Relaxed surfaces of MgCo2Ge2 (I4/mmm)

Miller indices refer to the conventional cell with roughly a = 3.8 Å, c = 10.4 Å. A slab's termination, or an adsorbate's site, needn't be the most stable one. Unless it was free, the lattice is the bulk crystal's, which may come from another functional.

A (001) slab (12 Co, 12 Ge and 6 Mg atoms), relaxed in r2SCAN:
30
Lattice="5.4442 0 0 0 5.4442 0 0 0 29.1994" pbc="T T F"
Mg 0 0 7.833
Ge 2.722 0 8.339
Ge 0 2.722 8.343
Co 1.375 1.374 9.646
Co 4.07 1.374 9.646
Co 1.375 4.071 9.646
Co 4.07 4.071 9.646
Ge 0 0 10.876
Ge 2.722 2.722 10.889
Mg 2.722 0 12.178
Mg 0 2.722 12.186
Ge 0 0 13.35
Ge 2.722 2.722 13.359
Co 1.36 1.361 14.6
Co 4.085 1.361 14.6
Co 1.36 4.083 14.6
Co 4.085 4.083 14.6
Ge 2.722 0 15.84
Ge 0 2.722 15.849
Mg 0 0 17.013
Mg 2.722 2.722 17.021
Ge 2.722 0 18.311
Ge 0 2.722 18.324
Co 1.375 1.349 19.553
Co 4.07 1.349 19.553
Co 1.375 4.096 19.553
Co 4.07 4.096 19.553
Ge 0 0 20.856
Ge 2.722 2.722 20.861
Mg 0 2.722 21.367

A (001) slab (6 Co, 6 Ge and 3 Mg atoms), relaxed in r2SCAN with the first 5 atoms held:
15
Lattice="3.8497 0 0 0 3.8497 0 0 0 27.9636" pbc="T T F"
Mg 1.925 1.925 12.12
Ge 0 0 13.356
Co 1.925 0 14.6
Co 0 1.925 14.6
Ge 1.925 1.925 15.844
Mg 0 0 7.745
Ge 1.925 1.925 8.207
Co 1.925 0 9.612
Co 0 1.925 9.612
Ge 0 0 10.865
Mg 0 0 17.097
Ge 1.925 1.925 18.298
Co 1.925 0 19.49
Co 0 1.925 19.49
Ge 0 0 20.722

A (105) slab (24 Co, 24 Ge and 12 Mg atoms), relaxed in r2SCAN:
60
Lattice="7.6993 0 0 -1.9248 10.827 0 0 0 24.9011" pbc="T T F"
Ge 1.965 2.36 7.47
Ge 5.734 2.357 7.468
Mg 0.001 0.416 7.771
Co 5.779 4.543 7.944
Co 1.921 4.546 7.951
Co 0 2.961 8.602
Co 3.85 2.955 8.622
Ge -0.002 5.4 8.554
Ge 3.852 5.373 8.584
Ge 0.039 9.61 9.047
Ge 3.813 9.612 9.048
Mg 1.929 7.471 9.251
Mg 5.771 7.483 9.269
Co 1.934 1.089 9.396
Co 5.766 1.09 9.396
Co 1.925 10.206 10.225
Co 5.776 10.18 10.2
Ge 0.001 1.644 10.484
Ge 3.85 1.648 10.481
Mg 1.918 4.01 10.591
Mg 5.781 4.005 10.588
Ge -0.002 6.244 10.921
Ge 3.852 6.24 10.933
Co -0.004 8.557 11.139
Co 3.854 8.553 11.137
Co 1.924 6.865 12.015
Co 5.776 6.863 12.029
Ge 1.925 9.132 12.246
Ge 5.774 9.134 12.244
Mg 1.933 0.561 12.451
Mg 5.767 0.561 12.45
Ge 0.001 2.815 12.657
Ge 3.849 2.817 12.656
Co -0.002 5.086 12.872
Co 3.851 5.084 12.886
Co 1.921 3.396 13.764
Co 5.779 3.392 13.762
Ge 1.922 5.709 13.968
Ge 5.776 5.705 13.98
Mg -0.007 7.945 14.313
Mg 3.856 7.939 14.31
Ge 1.925 10.301 14.42
Ge 5.774 10.305 14.417
Co 3.849 1.743 14.676
Co -0.001 1.769 14.701
Co 1.934 0.032 15.505
Co 5.765 0.033 15.505
Mg 0.004 4.466 15.633
Mg 3.845 4.478 15.65
Ge 1.962 2.337 15.853
Ge 5.736 2.339 15.854
Ge 5.777 6.549 16.347
Ge 1.922 6.576 16.317
Co 1.924 8.994 16.279
Co 5.775 8.988 16.299
Co -0.004 7.406 16.957
Co 3.854 7.403 16.95
Mg -0.001 0.706 17.13
Ge 0.041 9.592 17.433
Ge 3.809 9.589 17.431
